Relaxed structures: Ni3Sn2 with Cu on 6 of 12 Ni sites and Zn on 4 of 8 Sn sites

The cell and atoms relaxed within their starting symmetry. The learned potential PET-MAD chose the sites of any additives.

The crystal (Cu6Ni6Sn4Zn4), relaxed in r2SCAN:
{"group": "P-1", "cell": {"a": 5.062, "b": 7.134, "c": 7.92, "alpha": 88.89, "beta": 89.81, "gamma": 89.5}, "sites": [["Cu", "2i", 0.0009, 0.7384, 0.1161], ["Cu", "2i", 0.0049, 0.235, 0.3639], ["Cu", "2i", 0.4923, 0.7336, 0.1164], ["Ni", "2i", 0.2386, 0.4156, 0.1141], ["Ni", "2i", 0.2396, 0.9038, 0.3638], ["Ni", "2i", 0.4927, 0.238, 0.3736], ["Sn", "2i", 0.2554, 0.5577, 0.4031], ["Sn", "2i", 0.2617, 0.0809, 0.6483], ["Zn", "2i", 0.2629, 0.604, 0.8588], ["Zn", "2i", 0.2705, 0.0788, 0.1088]]}
